Relaxed surfaces of UGaPt6 (P4/mmm)

Miller indices refer to the conventional cell with roughly a = 5.7 Å, c = 4.1 Å. A slab's termination, or an adsorbate's site, needn't be the most stable one. Unless it was free, the lattice is the bulk crystal's, which may come from another functional.

A (100) slab (4 Ga, 24 Pt and 4 U atoms), relaxed in RPBE:
32
Lattice="5.7568 0 0 0 8.2077 0 0 0 26.9636" pbc="T T F"
Pt 0 0 7.903
Ga 2.878 0 8.046
Pt 1.455 1.998 9.167
Pt 4.302 1.998 9.167
Pt 1.455 6.21 9.167
Pt 4.302 6.21 9.167
U 0 4.104 10.416
Pt 2.878 4.104 10.383
U 0 0 10.576
Pt 2.878 0 11.201
Pt 1.414 2.183 12.054
Pt 4.343 2.183 12.054
Pt 1.414 6.024 12.054
Pt 4.343 6.024 12.054
Ga 2.878 4.104 13.211
Pt 0 0 13.383
Pt 0 4.104 13.581
Ga 2.878 0 13.752
Pt 1.414 1.92 14.909
Pt 4.343 1.92 14.909
Pt 1.414 6.287 14.909
Pt 4.343 6.287 14.909
Pt 2.878 4.104 15.762
U 0 4.104 16.387
U 0 0 16.547
Pt 2.878 0 16.58
Pt 1.455 2.106 17.797
Pt 4.302 2.106 17.797
Pt 1.455 6.101 17.797
Pt 4.302 6.101 17.797
Ga 2.878 4.104 18.918
Pt 0 4.104 19.061

A (100) slab with H added as an adsorbate (4 Ga, 1 H, 24 Pt and 4 U atoms, net moment 0.2 μB), relaxed in RPBE with the first 22 atoms held:
33
Lattice="5.7568 0 0 0 8.2077 0 0 0 26.9636" pbc="T T F"
Pt 0 0 6.653
Ga 2.878 0 6.796
Pt 1.455 1.998 7.917
Pt 4.302 1.998 7.917
Pt 1.455 6.21 7.917
Pt 4.302 6.21 7.917
Pt 2.878 4.104 9.133
U 0 4.104 9.166
U 0 0 9.326
Pt 2.878 0 9.951
Pt 1.414 2.183 10.804
Pt 4.343 2.183 10.804
Pt 1.414 6.024 10.804
Pt 4.343 6.024 10.804
Ga 2.878 4.104 11.961
Pt 0 0 12.133
Pt 0 4.104 12.331
Ga 2.878 0 12.502
Pt 1.414 1.92 13.659
Pt 4.343 1.92 13.659
Pt 1.414 6.287 13.659
Pt 4.343 6.287 13.659
Pt 2.879 4.098 14.535
U 0.002 4.089 15.149
U 5.752 8.199 15.243
Pt 2.872 0.009 15.35
Pt 4.291 2.018 16.639
Pt 1.437 6.123 16.553
Pt 4.311 6.122 16.553
Pt 1.444 2.003 16.661
Ga 2.876 4.124 17.55
Pt 5.752 4.09 17.806
H 0.054 2.275 17.957

A (100) slab with H added as an adsorbate (4 Ga, 1 H, 24 Pt and 4 U atoms, net moment 0.2 μB), relaxed in RPBE with the first 22 atoms held:
33
Lattice="5.7568 0 0 0 8.2077 0 0 0 26.9636" pbc="T T F"
Pt 0 0 6.653
Ga 2.878 0 6.796
Pt 1.455 1.998 7.917
Pt 4.302 1.998 7.917
Pt 1.455 6.21 7.917
Pt 4.302 6.21 7.917
Pt 2.878 4.104 9.133
U 0 4.104 9.166
U 0 0 9.326
Pt 2.878 0 9.951
Pt 1.414 2.183 10.804
Pt 4.343 2.183 10.804
Pt 1.414 6.024 10.804
Pt 4.343 6.024 10.804
Ga 2.878 4.104 11.961
Pt 0 0 12.133
Pt 0 4.104 12.331
Ga 2.878 0 12.502
Pt 1.414 1.92 13.659
Pt 4.343 1.92 13.659
Pt 1.414 6.287 13.659
Pt 4.343 6.287 13.659
Pt 2.879 4.102 14.533
U 0.01 4.1 15.138
Pt 2.865 0.002 15.349
U 0.003 8.204 15.261
Pt 4.251 2.095 16.518
Pt 1.471 6.08 16.548
Pt 4.359 6.14 16.56
Pt 1.415 2.025 16.657
Ga 2.966 4.162 17.587
Pt 5.735 4.064 17.834
H 0.631 2.428 18.205

A (100) slab with S added as an adsorbate (4 Ga, 24 Pt, 1 S and 4 U atoms, net moment 0.8 μB), relaxed in RPBE with the first 22 atoms held:
33
Lattice="5.7568 0 0 0 8.2077 0 0 0 26.9636" pbc="T T F"
Pt 0 0 6.653
Ga 2.878 0 6.796
Pt 1.455 1.998 7.917
Pt 4.302 1.998 7.917
Pt 1.455 6.21 7.917
Pt 4.302 6.21 7.917
Pt 2.878 4.104 9.133
U 0 4.104 9.166
U 0 0 9.326
Pt 2.878 0 9.951
Pt 1.414 2.183 10.804
Pt 4.343 2.183 10.804
Pt 1.414 6.024 10.804
Pt 4.343 6.024 10.804
Ga 2.878 4.104 11.961
Pt 0 0 12.133
Pt 0 4.104 12.331
Ga 2.878 0 12.502
Pt 1.414 1.92 13.659
Pt 4.343 1.92 13.659
Pt 1.414 6.287 13.659
Pt 4.343 6.287 13.659
Pt 2.876 4.074 14.636
U 5.746 4.163 15.128
U 0.025 0.019 15.319
Pt 2.865 0.037 15.256
Pt 1.493 6.133 16.541
Pt 4.301 6.246 16.514
Pt 4.23 2.154 16.561
Pt 1.531 2.262 16.588
Ga 2.936 4.25 17.656
S 0.035 0.877 17.816
Pt 5.638 4.271 17.792

A (100) slab with S added as an adsorbate (4 Ga, 24 Pt, 1 S and 4 U atoms), relaxed in RPBE with the first 22 atoms held:
33
Lattice="5.7568 0 0 0 8.2077 0 0 0 26.9636" pbc="T T F"
Pt 0 0 6.653
Ga 2.878 0 6.796
Pt 1.455 1.998 7.917
Pt 4.302 1.998 7.917
Pt 1.455 6.21 7.917
Pt 4.302 6.21 7.917
Pt 2.878 4.104 9.133
U 0 4.104 9.166
U 0 0 9.326
Pt 2.878 0 9.951
Pt 1.414 2.183 10.804
Pt 4.343 2.183 10.804
Pt 1.414 6.024 10.804
Pt 4.343 6.024 10.804
Ga 2.878 4.104 11.961
Pt 0 0 12.133
Pt 0 4.104 12.331
Ga 2.878 0 12.502
Pt 1.414 1.92 13.659
Pt 4.343 1.92 13.659
Pt 1.414 6.287 13.659
Pt 4.343 6.287 13.659
Pt 2.88 4.099 14.509
U 0.003 4.101 15.112
U 0.016 8.197 15.322
Pt 2.889 8.174 15.277
Pt 1.505 2.081 16.515
Pt 4.318 2.085 16.468
Pt 1.475 5.953 16.528
Pt 4.308 6.051 16.495
Pt 5.543 4.091 17.929
Ga 3.003 4.334 17.977
S 1.506 2.729 18.839

A (100) slab with S added as an adsorbate (4 Ga, 24 Pt, 1 S and 4 U atoms, net moment 2 μB), relaxed in RPBE with the first 22 atoms held:
33
Lattice="5.7568 0 0 0 8.2077 0 0 0 26.9636" pbc="T T F"
Pt 0 0 6.653
Ga 2.878 0 6.796
Pt 1.455 1.998 7.917
Pt 4.302 1.998 7.917
Pt 1.455 6.21 7.917
Pt 4.302 6.21 7.917
Pt 2.878 4.104 9.133
U 0 4.104 9.166
U 0 0 9.326
Pt 2.878 0 9.951
Pt 1.414 2.183 10.804
Pt 4.343 2.183 10.804
Pt 1.414 6.024 10.804
Pt 4.343 6.024 10.804
Ga 2.878 4.104 11.961
Pt 0 0 12.133
Pt 0 4.104 12.331
Ga 2.878 0 12.502
Pt 1.414 1.92 13.659
Pt 4.343 1.92 13.659
Pt 1.414 6.287 13.659
Pt 4.343 6.287 13.659
Pt 2.865 4.087 14.581
U 0.052 0.029 15.245
U 5.724 4.087 15.199
Pt 2.871 8.202 15.255
Pt 1.45 6.102 16.545
Pt 4.369 6.247 16.525
Pt 1.697 2.198 16.59
Pt 4.41 1.823 16.71
Ga 2.981 4.294 17.599
Pt 5.553 4.223 17.922
S 0.25 1.934 18.438
